Relaxed structures from a DFT study of an adatom of Sn on free-standing monolayer 2H-MoS2

They can include metastable forms and reference structures, such as a clean host or a free molecule. Learned potentials proposed many of the starting structures, and made any amorphous part.

A slab (Mo36S72Sn, charge -2), relaxed in HSE06:
109
Lattice="18.902 0 0 -9.451 16.3696 0 0 0 19" pbc="T T F"
S 0.001 1.84 6.723
S 15.749 1.839 6.728
S 6.284 12.721 6.726
S 9.469 12.721 6.721
S -7.857 15.45 6.72
S 4.709 15.453 6.73
S 3.145 1.815 6.752
S 6.3 1.816 6.757
S 9.452 1.817 6.758
S 12.606 1.817 6.757
S -1.576 4.547 6.761
S 4.723 4.548 6.756
S 7.876 4.547 6.758
S 11.029 4.548 6.758
S 14.179 4.549 6.761
S 1.572 4.55 6.757
S -3.149 7.278 6.764
S -0.002 7.279 6.763
S 3.147 7.277 6.761
S 6.3 7.278 6.756
S 9.453 7.277 6.758
S 12.604 7.277 6.764
S -4.723 10.004 6.764
S -1.576 10.004 6.766
S 1.571 10.004 6.762
S 4.722 10.005 6.758
S 7.877 10.01 6.754
S 11.028 10.006 6.76
S -6.303 12.733 6.762
S -3.15 12.729 6.763
S -0.002 12.729 6.763
S 3.151 12.733 6.761
S -4.725 15.457 6.759
S -1.575 15.457 6.763
S 1.575 15.457 6.76
S 7.874 15.461 6.753
Mo 0.05 0.023 8.257
Mo 6.301 0.001 8.305
Mo 9.451 0.001 8.306
Mo 15.708 0.029 8.264
Mo 1.565 2.723 8.295
Mo 4.725 2.728 8.3
Mo 7.876 2.726 8.303
Mo 11.027 2.728 8.303
Mo 14.188 2.723 8.301
Mo 17.325 2.71 8.293
Mo -3.147 5.46 8.308
Mo -0.003 5.461 8.306
Mo 3.151 5.457 8.304
Mo 6.299 5.458 8.302
Mo 9.453 5.458 8.304
Mo 12.601 5.457 8.307
Mo -4.724 8.187 8.312
Mo -1.575 8.185 8.312
Mo 1.573 8.186 8.31
Mo 4.726 8.184 8.304
Mo 7.876 8.186 8.301
Mo 11.026 8.184 8.306
Mo -6.297 10.914 8.308
Mo -3.151 10.914 8.313
Mo 0 10.913 8.312
Mo 3.145 10.914 8.306
Mo 6.301 10.924 8.297
Mo 9.451 10.929 8.298
Mo -4.724 13.638 8.307
Mo -1.576 13.639 8.311
Mo 1.574 13.637 8.307
Mo 7.882 13.587 8.259
Mo 4.74 13.65 8.294
Mo 11.005 13.654 8.292
Mo -6.314 16.363 8.296
Mo 3.16 16.364 8.3
S 0 1.791 9.849
S 3.144 1.816 9.845
S 6.297 1.819 9.85
S 12.607 1.815 9.848
S -1.574 4.53 9.846
S 1.571 4.539 9.849
S 4.724 4.545 9.849
S 7.875 4.547 9.85
S 6.301 7.278 9.85
S 4.73 10.011 9.849
S 7.875 10.011 9.847
S -6.319 12.743 9.845
S 3.165 12.74 9.846
S 6.323 12.745 9.849
S -4.736 15.461 9.849
S 9.453 1.819 9.851
S 15.756 1.798 9.856
S 11.027 4.546 9.852
S 14.181 4.541 9.852
S -3.149 7.274 9.859
S 0 7.274 9.858
S 3.152 7.274 9.852
S 9.45 7.278 9.851
S 12.599 7.275 9.854
S -4.727 10.006 9.86
S -1.575 10.004 9.86
S 1.576 10.005 9.858
S 11.021 10.013 9.851
S -3.153 12.733 9.859
S 0.001 12.732 9.859
S 9.429 12.751 9.859
S -7.904 15.472 9.858
S -1.576 15.462 9.853
S 1.583 15.459 9.851
S 4.746 15.469 9.851
S 7.888 15.457 9.91
Sn 8.062 15.404 12.28

A slab (Mo36S72Sn, charge +2), relaxed in rev-vdW-DF2:
109
Lattice="19.0201 0 0 -9.5101 16.4719 0 0 0 19" pbc="T T F"
S 3.17 1.83 7.012
S 6.337 1.834 6.982
S 9.51 1.833 6.968
S 12.683 1.834 6.982
S 15.85 1.83 7.012
S -1.59 4.559 7.003
S 1.59 4.559 7.003
S 4.757 4.571 6.982
S 7.926 4.576 6.966
S 11.094 4.576 6.966
S 14.263 4.571 6.982
S -3.172 7.315 6.974
S 0 7.306 6.981
S 3.172 7.315 6.974
S 6.342 7.32 6.968
S 9.51 7.32 6.966
S 12.678 7.319 6.968
S -4.761 10.067 6.974
S -1.588 10.064 6.971
S 1.588 10.064 6.971
S 4.761 10.067 6.974
S 7.93 10.067 6.982
S 11.09 10.067 6.982
S -6.357 12.816 7.003
S -3.183 12.819 6.981
S 0 12.815 6.971
S 3.183 12.819 6.981
S 6.357 12.816 7.004
S 9.51 12.811 7.012
S -4.767 15.569 7.004
S -1.589 15.561 6.974
S 1.589 15.561 6.974
S 4.767 15.569 7.004
S 0 1.815 7.066
S -7.938 15.564 7.066
S 7.938 15.564 7.066
Mo 9.51 0.004 8.54
Mo 7.93 2.75 8.541
Mo 11.09 2.75 8.541
Mo 6.347 5.492 8.541
Mo 9.51 5.491 8.535
Mo 12.674 5.492 8.541
Mo -1.587 8.234 8.542
Mo 1.587 8.234 8.542
Mo 4.759 8.234 8.54
Mo 7.927 8.23 8.541
Mo 11.093 8.23 8.541
Mo 14.261 8.234 8.54
Mo -3.173 10.98 8.542
Mo 0 10.981 8.537
Mo 3.173 10.98 8.542
Mo -1.586 13.73 8.542
Mo 1.586 13.73 8.542
Mo 0 0 8.645
Mo 3.19 0.023 8.599
Mo 6.348 0.006 8.556
Mo 12.672 0.006 8.555
Mo 15.83 0.023 8.599
Mo 1.615 2.751 8.599
Mo 4.769 2.753 8.568
Mo 14.251 2.753 8.568
Mo 17.405 2.751 8.599
Mo 0 5.484 8.565
Mo 3.179 5.495 8.556
Mo 15.841 5.495 8.555
Mo 6.341 10.971 8.556
Mo 9.51 10.965 8.568
Mo 12.679 10.971 8.556
Mo -4.761 13.73 8.565
Mo 4.761 13.73 8.565
Mo 7.935 13.698 8.599
Mo 11.085 13.698 8.599
S 6.364 1.838 10.124
S 9.51 1.834 10.11
S 12.655 1.838 10.124
S -1.604 4.606 10.14
S 1.604 4.606 10.14
S 4.774 4.593 10.124
S 7.932 4.579 10.109
S 11.088 4.579 10.109
S 14.246 4.593 10.124
S -3.176 7.331 10.115
S 0 7.329 10.116
S 3.176 7.331 10.115
S 6.343 7.319 10.11
S 9.51 7.313 10.109
S 12.677 7.319 10.11
S 7.92 10.041 10.124
S 11.101 10.041 10.124
S -4.749 10.056 10.115
S -1.584 10.067 10.108
S 1.584 10.067 10.108
S 4.749 10.056 10.115
S -6.323 12.78 10.14
S -3.163 12.807 10.116
S 0 12.81 10.108
S 3.163 12.807 10.116
S 6.323 12.78 10.14
S -4.719 15.557 10.14
S -1.573 15.557 10.115
S 1.573 15.557 10.115
S 4.719 15.557 10.14
S 0 1.91 10.18
S 3.214 1.855 10.165
S 15.807 1.855 10.165
S 9.51 12.762 10.165
S -7.856 15.516 10.179
S 7.856 15.517 10.179
Sn 0.001 0 12.034

A slab (Mo36S72Sn, charge +1, net moment 1 μB), relaxed in rev-vdW-DF2:
109
Lattice="19.0201 0 0 -9.5101 16.4719 0 0 0 19" pbc="T T F"
S 11.092 4.577 6.85
S 0.004 1.833 6.89
S 3.17 1.835 6.866
S 6.339 1.833 6.855
S 9.508 1.831 6.851
S 12.677 1.832 6.855
S 15.842 1.835 6.856
S -1.587 4.574 6.863
S 1.591 4.569 6.869
S 4.756 4.576 6.859
S 7.924 4.577 6.851
S 14.262 4.577 6.855
S -3.171 7.321 6.854
S 0.002 7.314 6.86
S 3.172 7.319 6.857
S 6.341 7.32 6.854
S 9.509 7.321 6.851
S 12.678 7.322 6.851
S -4.757 10.067 6.852
S -1.584 10.064 6.853
S 1.588 10.065 6.856
S 4.757 10.066 6.857
S 7.925 10.065 6.859
S 11.092 10.066 6.855
S -6.344 12.811 6.858
S -3.172 12.813 6.853
S 0.002 12.812 6.854
S 3.177 12.814 6.86
S 6.348 12.81 6.869
S 9.506 12.809 6.867
S -7.926 15.557 6.863
S -4.757 15.561 6.858
S -1.586 15.558 6.852
S 1.585 15.558 6.854
S 4.755 15.559 6.863
S 7.925 15.552 6.891
Mo 3.173 0.002 8.432
Mo 6.342 0.002 8.423
Mo 9.509 0.002 8.421
Mo 12.675 0.003 8.426
Mo 15.835 0.022 8.434
Mo 4.762 2.748 8.431
Mo 7.926 2.747 8.421
Mo 11.091 2.748 8.42
Mo 17.408 2.748 8.434
Mo 1.606 2.752 8.449
Mo 14.256 2.75 8.428
Mo 0.002 5.485 8.433
Mo 3.175 5.494 8.431
Mo 6.343 5.491 8.423
Mo 9.509 5.491 8.419
Mo 12.675 5.493 8.42
Mo 15.845 5.494 8.426
Mo -1.586 8.235 8.423
Mo 1.587 8.235 8.425
Mo 4.757 8.235 8.424
Mo 7.926 8.233 8.423
Mo 11.094 8.234 8.421
Mo 14.263 8.236 8.421
Mo -3.171 10.981 8.421
Mo 0.001 10.981 8.422
Mo 3.172 10.98 8.426
Mo 6.34 10.975 8.432
Mo 9.511 10.974 8.431
Mo 12.679 10.979 8.424
Mo -4.756 13.727 8.424
Mo -1.585 13.727 8.421
Mo 1.586 13.728 8.423
Mo 4.76 13.728 8.434
Mo 7.93 13.705 8.45
Mo 11.095 13.723 8.433
Mo -9.493 16.462 8.442
S -0.01 1.849 10.008
S 3.192 1.831 10.008
S 6.35 1.831 9.993
S 9.508 1.832 9.989
S 12.668 1.835 9.993
S 15.831 1.841 10.01
S -1.597 4.584 9.998
S 1.596 4.591 10.006
S 4.764 4.58 9.997
S 7.928 4.576 9.99
S 11.091 4.578 9.989
S 14.255 4.584 9.993
S -3.174 7.326 9.991
S -0.001 7.323 9.994
S 3.174 7.326 9.995
S 6.342 7.319 9.992
S 9.511 7.318 9.99
S 12.678 7.321 9.989
S -4.754 10.065 9.99
S -1.586 10.067 9.989
S 1.584 10.067 9.992
S 4.752 10.06 9.995
S 7.926 10.055 9.998
S 11.099 10.057 9.994
S -6.335 12.805 9.995
S -3.169 12.811 9.989
S -0.001 12.812 9.989
S 3.168 12.811 9.995
S 6.332 12.794 10.006
S 9.52 12.792 10.008
S -7.907 15.547 10.006
S -4.747 15.555 9.995
S -1.584 15.557 9.99
S 1.579 15.558 9.992
S 4.742 15.563 9.999
S 7.904 15.557 10.008
Sn 18.36 0.382 12.15

A slab (Mo36S72Sn, net moment 2 μB), relaxed in rev-vdW-DF2:
109
Lattice="19.0201 0 0 -9.5101 16.4719 0 0 0 19" pbc="T T F"
S 0.004 1.841 6.668
S 3.171 1.831 6.683
S 6.341 1.83 6.685
S 9.509 1.83 6.684
S 12.679 1.831 6.682
S 15.847 1.842 6.667
S -1.585 4.577 6.684
S 1.586 4.579 6.684
S 4.755 4.576 6.685
S 7.925 4.575 6.685
S 11.094 4.576 6.684
S 14.264 4.579 6.683
S -3.17 7.322 6.687
S 0 7.322 6.687
S 3.169 7.321 6.686
S 6.339 7.32 6.684
S 9.51 7.32 6.684
S 12.681 7.322 6.686
S -4.754 10.066 6.687
S -1.585 10.066 6.689
S 1.584 10.066 6.687
S 4.753 10.064 6.684
S 7.925 10.065 6.682
S 11.097 10.064 6.683
S -6.339 12.811 6.685
S -3.169 12.811 6.687
S 0 12.811 6.687
S 3.169 12.811 6.685
S 6.332 12.803 6.668
S 9.518 12.803 6.668
S -7.914 15.554 6.668
S -4.752 15.556 6.684
S -1.585 15.556 6.687
S 1.582 15.556 6.684
S 4.744 15.555 6.668
S 7.925 15.557 6.68
Mo 0.023 0.013 8.229
Mo 15.827 0.013 8.228
Mo 1.584 2.747 8.249
Mo 14.267 2.748 8.248
Mo 17.435 2.739 8.246
Mo 6.338 10.982 8.248
Mo 9.512 10.982 8.248
Mo 4.761 13.73 8.245
Mo 7.925 13.7 8.228
Mo 11.089 13.73 8.246
Mo -6.34 16.47 8.249
Mo 3.17 16.47 8.248
Mo 6.34 0 8.253
Mo 9.51 0 8.253
Mo 4.756 2.746 8.252
Mo 7.925 2.745 8.253
Mo 11.094 2.746 8.251
Mo -3.171 5.491 8.253
Mo 0.001 5.491 8.253
Mo 3.171 5.491 8.253
Mo 6.34 5.491 8.253
Mo 9.51 5.49 8.252
Mo 12.679 5.491 8.253
Mo -4.755 8.236 8.255
Mo -1.585 8.236 8.256
Mo 1.585 8.236 8.255
Mo 4.755 8.236 8.253
Mo 7.925 8.235 8.251
Mo 11.095 8.235 8.253
Mo -6.341 10.981 8.253
Mo -3.17 10.982 8.256
Mo 0 10.982 8.256
Mo 3.171 10.981 8.253
Mo -4.755 13.727 8.253
Mo -1.585 13.726 8.255
Mo 1.585 13.727 8.253
S 0.001 1.824 9.817
S 3.17 1.83 9.818
S 6.34 1.831 9.821
S 9.51 1.831 9.821
S 12.681 1.83 9.817
S 15.849 1.824 9.816
S -1.585 4.569 9.818
S 1.585 4.575 9.82
S 4.755 4.575 9.821
S 7.925 4.575 9.82
S 11.095 4.575 9.82
S 14.265 4.574 9.82
S -3.17 7.32 9.823
S 0 7.32 9.823
S 3.171 7.321 9.822
S 6.341 7.321 9.82
S 9.509 7.321 9.82
S 12.679 7.32 9.821
S -4.757 10.067 9.823
S -1.585 10.066 9.824
S 1.586 10.067 9.823
S 4.757 10.067 9.82
S 7.925 10.067 9.817
S 11.093 10.067 9.82
S -6.346 12.815 9.818
S -3.171 12.812 9.823
S 0.001 12.812 9.823
S 3.176 12.815 9.818
S 6.346 12.814 9.816
S 9.504 12.814 9.816
S -7.93 15.561 9.817
S -4.756 15.558 9.82
S -1.585 15.558 9.822
S 1.587 15.558 9.82
S 4.761 15.561 9.816
S 7.924 15.556 9.789
Sn 7.913 15.562 12.333

A slab (Mo36S72Sn, charge -1, net moment 1 μB), relaxed in rev-vdW-DF2:
109
Lattice="19.0201 0 0 -9.5101 16.4719 0 0 0 19" pbc="T T F"
S 15.839 1.838 6.819
S -7.917 15.553 6.842
S -0.005 1.834 6.868
S 3.167 1.83 6.864
S 6.339 1.829 6.867
S 9.509 1.829 6.866
S 12.681 1.832 6.863
S -1.586 4.577 6.862
S 1.59 4.574 6.867
S 4.754 4.576 6.87
S 7.924 4.577 6.866
S 11.094 4.577 6.864
S 14.264 4.574 6.863
S -3.167 7.323 6.868
S 0 7.317 6.873
S 3.169 7.323 6.872
S 6.339 7.322 6.867
S 9.509 7.322 6.867
S 12.681 7.322 6.866
S -4.754 10.068 6.871
S -1.584 10.067 6.872
S 1.585 10.066 6.873
S 4.753 10.066 6.872
S 7.924 10.068 6.87
S 11.096 10.068 6.868
S -6.341 12.814 6.871
S -3.168 12.81 6.869
S 0 12.81 6.871
S 3.173 12.813 6.873
S 6.344 12.808 6.867
S 9.509 12.814 6.864
S -4.757 15.556 6.87
S -1.586 15.555 6.871
S 1.585 15.554 6.868
S 4.753 15.557 6.861
S 7.92 15.559 6.87
Mo 3.158 -0.001 8.432
Mo 6.339 0 8.436
Mo 9.51 0 8.435
Mo 12.68 0.003 8.431
Mo 15.842 0.053 8.413
Mo 1.596 2.749 8.429
Mo 4.755 2.743 8.435
Mo 7.925 2.746 8.434
Mo 11.094 2.748 8.431
Mo 14.279 2.737 8.426
Mo 17.388 2.724 8.414
Mo 0.005 5.482 8.436
Mo 3.17 5.493 8.438
Mo 6.341 5.493 8.436
Mo 9.51 5.491 8.433
Mo 12.677 5.491 8.431
Mo 15.848 5.489 8.431
Mo -4.755 8.236 8.436
Mo -1.584 8.237 8.439
Mo 1.583 8.237 8.44
Mo 4.757 8.235 8.439
Mo 7.924 8.235 8.436
Mo 11.095 8.236 8.434
Mo -6.341 10.982 8.436
Mo -3.169 10.983 8.439
Mo 0 10.981 8.441
Mo 3.168 10.982 8.44
Mo 6.338 10.981 8.438
Mo 9.513 10.983 8.435
Mo -7.931 13.737 8.432
Mo -4.75 13.724 8.437
Mo -1.585 13.725 8.439
Mo 1.584 13.725 8.438
Mo 4.765 13.727 8.436
Mo 7.928 13.713 8.43
Mo -9.485 16.46 8.422
S -0.031 1.805 10.048
S 3.17 1.83 10.009
S 6.34 1.83 10.003
S 9.512 1.832 10.001
S 12.684 1.832 9.999
S 15.869 1.819 10.036
S -1.593 4.558 9.991
S 1.588 4.574 10.007
S 4.756 4.575 10.003
S 7.926 4.577 10.003
S 11.096 4.575 9.999
S 14.265 4.571 10
S -3.17 7.316 10.002
S -0.002 7.314 10.005
S 3.17 7.321 10.007
S 6.342 7.32 10.007
S 9.51 7.319 10.003
S 12.68 7.318 10.001
S -4.756 10.066 10.004
S -1.585 10.067 10.009
S 1.584 10.067 10.009
S 4.754 10.066 10.007
S 7.926 10.066 10.003
S 11.096 10.066 10.004
S -6.344 12.816 10.003
S -3.169 12.811 10.01
S -0.001 12.811 10.009
S 3.175 12.817 10.005
S 6.342 12.81 10.008
S 9.51 12.811 10.01
S -7.933 15.562 10.012
S -4.761 15.558 10.003
S -1.586 15.558 10.003
S 1.589 15.559 10.002
S 4.765 15.573 9.991
S 7.93 15.596 10.046
Sn 18.162 0.479 12.181
